Relaxed structures: amorphous La50Al37Ga13 oxide

A learned potential made each cell by melting and quenching, and DFT then relaxed it at 0 K.

A cell of the glass, with its volume free (Al15Ga5La20O60), relaxed in r2SCAN+rVV10:
100
Lattice="11.3894 0 0 0 11.3894 0 0 0 11.3894" pbc="T T T"
O 1.345 1.631 0.278
Al 8.752 3.805 0.285
La 5.579 2.51 0.417
O 9.981 0.226 0.532
O 7.31 4.81 0.532
O 5.018 6.719 0.739
O 10.736 7.471 0.831
O 6.79 0.373 0.853
La 3.037 11.282 0.959
La 0.799 3.863 1.081
O 2.802 5.008 1.199
Ga 4.168 8.395 1.221
O 2.215 8.706 1.213
O 9.153 3.232 1.893
Al 4.152 5.735 2.038
O 4.357 1.42 2.163
O 5.175 4.393 2.442
Al 10.709 6.831 2.479
O 4.695 9.618 2.579
La 9.948 10.304 2.617
O 1.105 10.923 2.587
La 7.479 4.787 2.941
O 0.07 5.318 2.877
O 9.016 6.744 2.925
Ga 1.578 9.113 2.906
O 3.804 7.162 2.97
La 6.342 0.011 3.124
Al 9.534 2.162 3.248
O 8.712 0.64 3.339
O 11.384 8.237 3.34
O 11.284 2.011 3.363
O 7.943 9.486 3.475
O 6.597 2.555 3.861
O 6.546 6.867 3.878
Al 8.035 7.805 3.949
Al 0.746 0.59 4.029
La 4.18 2.846 4.027
Al 4.235 8.553 3.95
O 2.615 9.189 4.409
O 9.116 3.148 4.67
O 2.125 1.263 4.888
O 11.134 10.764 4.881
O 5.092 0.616 5.109
La 11.191 4.334 5.066
Al 7.48 3.007 5.302
O 2.203 3.995 5.251
O 4.502 5.24 5.328
Al 6.02 6.044 5.304
O 5.182 8.905 5.367
O 7.137 4.709 5.474
O 8.783 7.938 5.524
La 0.066 8.199 5.826
Al 2.979 5.326 6.183
La 8.377 10.29 6.179
Al 2.099 2.407 6.325
O 2.202 6.896 6.331
La 3.283 10.654 6.271
O 10.75 6.04 6.575
Al 5.292 1.402 6.66
O 3.976 2.591 6.678
O 6.806 2.307 6.79
O 9.401 0.738 6.939
O 6.216 6.73 6.885
O 0.603 3.169 7.042
Al 5.61 8.366 6.989
O 1.537 9.329 7.384
O 10.046 9.289 7.408
O 2.044 0.96 7.492
Al 2.572 7.914 7.739
O 6.963 9.179 7.729
O 4.937 0.198 7.829
La 8.654 7.045 7.775
La 11.35 11.271 7.813
La 5.597 4.46 7.859
O 3.357 5.01 7.881
O 4.14 8.688 7.86
O 8.855 4.602 8.388
La 8.688 2.198 8.494
La 11.264 4.793 8.668
O 2.07 7.241 9.272
La 2.729 2.152 9.423
O 10.525 7.036 9.425
O 7.859 0.096 9.537
O 10.774 1.688 9.537
O 5.701 6.038 9.5
La 5.752 10.415 9.614
O 4.632 3.501 9.92
O 1.547 4.135 10.218
La 3.422 5.622 10.243
O 0.773 10.769 10.206
La 0.745 8.535 10.524
O 4.216 0.916 10.683
O 8.002 7.363 10.73
O 8.034 2.471 10.842
Al 11.366 0.78 10.924
Ga 9.639 6.611 10.988
Ga 6.566 6.303 11.053
O 4.332 9.469 11.149
Ga 8.296 0.616 11.232
O 10.12 4.783 11.188

A cell of the glass, with its volume free (Al15Ga5La20O60), relaxed in r2SCAN+rVV10:
100
Lattice="11.3778 0 0 0 11.3778 0 0 0 11.3778" pbc="T T T"
O 9.884 6.324 0.009
O 2.106 10.937 0.118
O 0.84 8.499 0.235
O 8.973 0.969 0.482
O 10.79 3.439 0.496
Al 7.234 8.878 0.549
O 8.871 9.448 0.542
Ga 6.807 3.369 0.684
O 7.087 7.08 0.686
O 4.121 6.869 0.843
O 2.029 2.348 0.856
Al 5.625 6.035 0.953
La 4.089 9.383 0.987
O 8.265 4.394 1.118
Al 8.597 6.126 1.169
Al 1.035 9.954 1.152
Al 9.344 10.885 1.435
Ga 0.999 3.758 1.497
O 1.729 5.395 1.475
O 11.104 11.07 1.537
O 4.322 0.332 1.555
O 6.353 9.61 1.868
O 6.785 2.715 2.474
La 9.506 2.464 2.578
O 2.131 9.838 2.552
O 5.872 5.47 2.656
O 8.731 6.799 2.76
La 2.367 1.032 2.877
O 8.575 11.322 2.977
La 5.973 0.528 3.083
O 0.362 2.978 3.069
O 4.308 8.253 3.063
La 3.162 6.102 3.161
Al 6.893 4.205 3.464
La 6.566 7.866 3.625
O 8.673 4.254 3.858
O 4.244 1.766 3.991
Ga 3.025 9.116 4.054
Al 9.145 5.951 4.241
O 2.619 4.37 4.499
Al 8.41 10.814 4.686
O 10.759 6.223 4.789
O 1.276 0.131 4.855
O 2.253 7.663 4.85
O 3.879 10.561 4.859
O 6.293 4.083 5.103
O 7.198 9.572 5.086
O 10.219 1.665 5.182
O 9.932 10.189 5.247
O 7.336 0.755 5.308
La 0.335 4.149 5.332
O 7.825 6.493 5.278
O 5.345 7.03 5.511
Al 11.044 0.149 5.555
La 4.058 3.244 5.734
Al 2.526 11.001 5.965
Al 6.298 5.608 6.072
La 0.213 7.874 6.356
La 8.536 2.411 6.675
O 9.81 4.318 6.732
O 1.293 5.954 6.845
La 5.545 11.347 6.837
O 3.2 0.991 6.859
O 2.417 9.527 6.896
O 4.823 5.016 7.025
La 3.611 7.212 7.076
La 7.673 8.274 7.053
O 0.059 11.116 7.23
O 1.691 3.394 7.343
O 7.177 5.68 7.659
O 5.532 9.009 7.734
O 6.607 1.788 7.927
O 9.605 7.182 7.936
Ga 9.026 5.421 7.952
Al 2.505 2.061 8.109
Al 1.574 4.945 8.255
O 8.669 10.038 8.293
Al 10.107 11.074 8.345
O 9.438 1.279 8.696
O 0.773 8.084 8.759
O 3.917 2.761 8.864
O 3.019 5.73 8.915
La 5.773 4.048 8.978
La 1.835 10.09 9.127
O 4.812 11.18 9.259
O 1.741 1.202 9.376
Al 5.101 9.448 9.367
O 8.829 4.362 9.466
O 0.499 4.975 9.661
O 10.911 10.581 9.848
La 7.542 0.49 9.905
O 3.663 8.647 9.953
La 10.27 8.277 10.071
O 6.421 9.397 10.497
Ga 10.263 4.678 10.567
La 2.139 6.656 10.81
La 11.374 1.278 10.89
La 3.785 1.427 10.871
O 6.234 2.087 10.913
O 5.64 4.637 11.314

A cell of the glass, with its volume free (Al15Ga5La20O60), relaxed in r2SCAN+rVV10:
100
Lattice="11.3598 0 0 0 11.3598 0 0 0 11.3598" pbc="T T T"
O 4.29 1.644 0.33
Al 9.974 0.624 0.436
O 1.187 8.704 0.428
O 8.66 4.364 0.744
O 4.21 7.191 0.719
Al 7.733 2.835 0.846
La 2.03 1.804 0.98
O 1 4 1.004
La 10.051 7.813 1.04
O 4.249 4.456 1.352
O 10.662 10.649 1.373
O 9.065 1.779 1.462
La 2.088 6.054 1.45
O 7.934 8.527 1.538
Al 0.847 9.77 1.784
O 6.515 2.864 2.131
O 6.548 10.809 2.135
O 11.122 6.14 2.213
La 10.465 3.799 2.345
O 1.963 10.958 2.321
Al 4.819 3.251 2.519
La 5.334 6.391 2.722
O 0.637 1.997 2.878
O 3.693 1.969 2.898
Al 7.325 9.414 2.936
O 0.207 8.766 3.059
La 4.113 10.987 3.269
O 3.095 6.647 3.476
O 6.02 8.465 3.634
La 7.441 1.203 3.703
La 10.956 0.234 3.807
O 4.721 4.233 4.027
O 8.578 10.182 4.019
O 9.582 2.085 4.216
O 9.306 4.801 4.458
La 11.346 6.866 4.452
O 9.033 7.502 4.539
La 2.262 2.745 4.687
O 0.384 4.2 4.764
O 3.331 9.314 4.852
O 5.835 11.189 4.932
O 6.673 5.758 4.982
Ga 3.128 7.498 5.096
O 6.53 2.564 5.206
Al 10.173 3.436 5.163
Al 8.356 6.029 5.214
O 3.163 0.665 5.306
Al 9.151 9.09 5.299
Al 5.895 4.196 5.376
O 0.463 1.241 5.752
La 5.594 9.09 5.879
O 10.745 9.254 6.013
O 1.613 7.178 6.087
O 4.362 6.975 6.378
La 1.907 10.5 6.452
O 8.021 8.919 6.631
La 5.093 1.324 6.681
O 9.92 3.099 6.856
O 3.109 3.264 6.878
O 8.736 6.007 6.976
O 5.757 4.148 7.14
Al 0.033 1.921 7.334
La 2.481 5.519 7.538
O 4.024 10.349 7.453
Ga 9.927 4.78 7.717
O 6.988 0.103 7.941
La 6.323 6.165 7.947
O 11.333 5.939 8.039
O 0.834 3.341 8.065
O 1.597 0.954 8.17
Ga 7.52 9.74 8.204
La 10.319 8.093 8.282
O 10.462 0.837 8.379
Al 2.519 2.496 8.412
O 5.952 8.635 8.412
O 4.177 1.721 8.836
La 8.381 1.749 8.899
Al 4.511 9.499 8.876
O 4.253 5.813 9.125
O 0.49 9.817 9.185
O 9.336 4.076 9.341
Al 0.491 0.297 9.446
O 3.135 8.582 9.529
O 8.571 9.003 9.499
O 2.533 3.325 9.999
O 6.899 5.463 10.055
La 0.398 4.41 10.153
O 5.032 10.453 10.24
Ga 3.982 0.583 10.269
Al 1.802 9.453 10.33
O 1.863 6.208 10.438
Ga 3.585 6.948 10.386
La 4.929 3.724 10.464
Al 8.542 5.191 10.533
O 9.774 6.485 10.546
O 2.228 11.178 10.515
O 7.034 2.542 10.641
O 8.713 0.193 10.676
O 11.335 1.296 10.877
La 7.098 10.115 11.289

A cell of the glass, with its volume free (Al14Ga6La20O60), relaxed in r2SCAN+rVV10:
100
Lattice="11.3508 0 0 0 11.3508 0 0 0 11.3508" pbc="T T T"
O -0.001 1.358 0.417
La 2.916 11.157 0.401
O 1.743 4.311 0.547
O 10.421 9.541 0.51
Ga 9.63 2.046 0.625
Al 3.079 5.395 0.85
Ga 8.825 10.293 0.888
O 4.751 4.798 1.077
O 5.1 10.607 1.073
O 9.903 3.723 1.239
O 10.581 6.162 1.319
O 6.894 7.17 1.378
La 0.676 7.986 1.476
O 6.764 2.994 1.646
O 9.069 0.669 1.747
O 2.618 6.686 1.901
La 8.356 5.363 2.119
O 1.73 9.961 2.203
La 6.619 0.553 2.356
O 2.454 1.154 2.432
O 7.767 9.792 2.365
Al 5.303 3.767 2.488
La 0.128 0.4 2.646
Al 7.193 8.187 2.743
La 0.452 4.458 2.763
O 3.454 3.992 3.105
O 5.073 2.093 3.331
Al 3.307 2.28 3.397
O 8.621 7.419 3.41
O 6.176 4.883 3.617
O 11.159 2.402 3.687
La 3.97 6.421 3.751
O 0.217 7.595 3.757
O 5.828 8.062 3.858
O 9.596 4.745 4.18
La 3.021 10.215 4.171
Al 9.966 8.039 4.275
O 10.156 9.829 4.444
O 7.727 0.856 4.484
O 5.302 10.633 4.655
O 1.954 5.448 4.827
O 3.007 8.174 4.991
O 1.008 0.005 5.119
O 3.029 1.948 5.102
Ga 8.559 10.7 5.064
La 9.337 2.509 5.17
Al 5.952 9.107 5.255
Al 6.483 4.847 5.35
O 7.639 9.306 5.701
La 5.471 1.365 5.813
Al 9.598 5.567 5.755
O 9.968 7.284 5.895
Al 11.088 10.452 5.934
O 6.864 3.258 5.955
O 4.883 5.48 5.973
La 1.125 7.226 6.024
Al 1.988 1.01 6.223
O 7.85 5.641 6.172
O 9.717 0.145 6.339
La 2.774 4.011 6.345
O 10.86 4.655 6.627
O 3.225 11.223 6.732
O 5.449 8.437 6.811
O 1.044 2.279 6.973
O 0.486 9.33 7.016
Ga 4.825 6.777 7.331
O 9.402 2.665 7.566
Al 11.085 3.243 7.706
La 8.031 7.79 7.668
O 6.59 0.871 7.808
O 4.147 2.536 7.814
O 3.136 7.335 7.979
La 7.653 4.231 8.329
O 2.129 4.917 8.384
La 3.786 9.713 8.402
O 6.112 6.152 8.483
La 8.743 0.422 8.714
O 9.106 5.922 8.739
O 9.105 9.445 8.677
Ga 5.297 1.547 8.913
O 11.019 0.299 9.21
Al 2.28 6.449 9.279
La 11.315 9.323 9.425
O 0.096 3.178 9.451
O 4.819 0.069 9.905
La 3.08 3.462 9.943
O 0.736 6.987 9.903
O 5.687 3.019 9.996
O 5.583 8.811 9.992
Al 0.491 1.547 10.088
O 2.246 9.639 10.127
O 2.233 1.431 10.186
O 8.48 2.247 10.502
La 10.549 5.201 10.544
O 3.423 6.035 10.547
La 5.809 6.598 10.84
O 7.661 4.969 10.935
Al 5.894 10.296 10.855
O 7.563 10.82 10.98
Ga 7.056 3.251 11.222

A cell of the glass, with its volume free (Al15Ga5La20O60), relaxed in r2SCAN+rVV10:
100
Lattice="11.3271 0 0 0 11.3271 0 0 0 11.3271" pbc="T T T"
La 4.69 3.479 0.1
Al 10.445 8.089 0.102
O 8.751 5.911 0.172
O 10.036 1.662 0.33
Al 0.66 4.991 0.333
O 11.251 9.636 0.441
O 6.844 9.73 0.403
O 3.764 11.134 0.474
La 8.507 3.536 0.559
Al 3.08 6.761 0.627
La 8.964 10.933 0.557
O 2.442 2.472 0.88
O 4.682 5.996 0.921
O 2.159 5.359 1.1
O 10.92 4.18 1.463
O 9.475 8.217 1.583
O 2.479 8.097 1.742
Al 8.693 6.662 1.77
O 7 7.058 1.894
La 0.357 1.999 2.118
Ga 3.645 0.403 2.264
O 7.071 3.223 2.36
O 7.359 0.34 2.539
O 4.614 1.987 2.547
Ga 5.531 6.193 2.545
O 10.24 0.015 2.611
O 1.869 0.134 2.561
La 6.574 9.342 2.669
Al 6.325 1.736 2.936
La 0.457 9.701 2.956
O 9.133 5.663 3.105
La 0.242 5.557 3.305
O 4.835 7.727 3.333
O 4.697 10.611 3.296
Al 3.084 7.842 3.382
O 1.32 3.319 3.911
O 5.523 5.079 3.994
O 2.603 6.299 4.096
O 9.726 2.574 4.195
La 3.476 3.827 4.163
O 11.275 7.742 4.233
La 8.886 0.479 4.391
La 7.937 4.213 4.406
O 8.272 9.125 4.643
O 6.54 1.813 4.738
O 2.85 9.052 4.652
Al 4.237 10.145 4.94
Ga 9.935 8.452 5.25
O 10.666 10.2 5.193
O 11.222 5.18 5.492
O 5.648 9.276 5.599
La 4.73 6.861 5.796
O 4.239 0.285 5.903
La 0.021 3.011 5.932
O 7.147 7.073 5.997
Al 7.259 8.825 6.086
Al 5.624 1.348 6.181
O 3.192 4.813 6.246
O 1.081 0.749 6.289
La 1.279 6.868 6.39
Al 11.081 11.058 6.653
O 8.156 4.186 6.757
O 9.636 0.842 6.898
O 4.766 2.643 7.024
O 10.21 7.747 6.965
Ga 7.369 5.766 7.255
O 6.764 0.774 7.428
O 3.347 7.649 7.432
O 8.25 9.619 7.392
O 5.598 5.265 7.535
Al 4.186 4.234 7.57
Al 8.313 0.039 7.814
La 2.812 0.839 7.813
O 1.234 2.768 8.012
O 11.029 10.152 8.127
O 0.857 5.632 8.199
Al 9.772 8.924 8.234
La 7.026 3.021 8.77
O 7.987 6.487 8.757
Al 1.656 4.236 8.891
Al 3.967 8.379 8.886
O 3.44 10.089 9.019
O 3.392 4.287 9.136
O 5.676 8.545 9.179
La 10.069 5.733 9.27
O 8.624 0.196 9.506
La 10.74 1.712 9.472
O 9.153 3.476 9.504
O 4.135 1.652 9.757
O 9.7 8.288 9.85
O 1.398 0.513 10.032
La 5.725 10.995 10.143
O 0.567 3.996 10.251
O 6.419 4.538 10.448
O 3.258 7.638 10.414
La 6.627 6.95 10.567
Ga 2.784 1.257 10.942
O 6.651 1.847 10.87
La 2.018 9.657 10.894
O 0.098 6.647 11.246

A cell of the glass, with its volume free (Al15Ga5La20O60), relaxed in r2SCAN+rVV10:
100
Lattice="11.3568 0 0 0 11.3568 0 0 0 11.3568" pbc="T T T"
La 2.271 4.336 0.039
O 7.53 6.366 0.242
La 4.244 7.532 0.243
O 6.547 9.09 0.238
O 2.793 0.387 0.423
O 5.747 0.31 0.563
La 0.238 0.873 0.61
O 10.011 2.744 0.701
La 11.354 7.943 1.069
O 4.211 5.335 1.163
Al 4.193 0.332 1.481
O 10.077 6.134 1.601
O 2.405 7.881 1.588
La 5.934 3.254 1.718
O 9.37 8.921 1.683
La 8.09 10.79 1.691
O 1.564 3.754 2.056
O 0.727 10.031 2.344
O 4.232 1.779 2.432
La 8.076 7.124 2.483
O 4.033 10.226 2.496
O 10.083 0.544 2.631
Ga 2.433 9.39 2.616
O 7.401 1.685 2.891
O 7.649 4.569 2.864
La 9.534 3.021 3.017
Ga 4.1 5.806 2.971
O 5.359 7.12 3.256
Al 11.036 10.78 3.535
Al 1.431 4.53 3.581
O 7.385 9.44 3.603
O 4.662 4.213 3.735
O 2.392 6.066 3.79
O 11.09 4.797 3.944
Al 6.908 1.243 4.528
O 5.575 0.143 4.614
O 0.807 0.185 4.616
La 3.769 2.051 4.591
O 2.466 9.009 4.561
La 5.232 9.246 4.649
O 10.099 9.867 4.845
La 6.523 5.083 4.918
O 8.769 6.851 4.863
O 0.198 7.52 4.884
O 1.867 3.539 4.986
Al 1.941 7.296 4.993
Ga 10.362 5.995 5.112
Ga 8.244 10.091 5.073
O 8.345 0.57 5.301
O 10.432 2.646 5.346
O 6.249 2.644 5.404
Al 1.831 10.47 5.543
O 3.053 0.195 6.032
Al 0.396 3.645 5.97
Al 10.94 8.76 5.979
O 5.91 6.894 6.317
O 8.284 4.642 6.363
La 10.439 0.827 6.494
O 11.129 5.186 6.639
O 2.319 6.984 6.646
O 7.457 9.425 6.584
O 0.695 9.892 6.755
O 4.569 9.497 7.031
Al 5.923 2.629 7.126
La 8.088 7.013 7.26
O 10.277 7.987 7.366
Al 4.074 11.102 7.402
O 4.963 1.246 7.47
O 0.904 2.795 7.486
O 4.86 3.956 7.605
La 4.26 7.386 7.829
Al 8.618 3.892 7.874
O 7.251 2.799 8.228
Al 7.611 10.136 8.191
O 9.041 11.175 8.169
La 0.719 6.501 8.489
La 3.128 2.387 8.586
O 9.798 2.763 8.627
O 3.018 0.041 8.798
O 8.363 5.261 8.965
Al 0.111 3.084 9.051
O 8.148 8.691 9.141
O 6.533 10.944 9.302
La 10.487 9.616 9.375
O 5.817 7.043 9.556
La 5.959 4.613 9.687
O 0.259 4.662 9.79
O 2.844 6.466 9.896
La 8.18 1.452 10.036
O 1.133 2.177 10.142
O 10.82 7.481 10.226
O 4.11 3.342 10.409
Al 2.66 10.697 10.367
Ga 7.273 7.779 10.489
O 4.091 9.641 10.484
O 1.015 10.13 10.562
Al 5.681 10.378 10.717
O 9.594 11.243 11.047
O 7.26 3.334 11.105
La 9.433 4.913 11.154
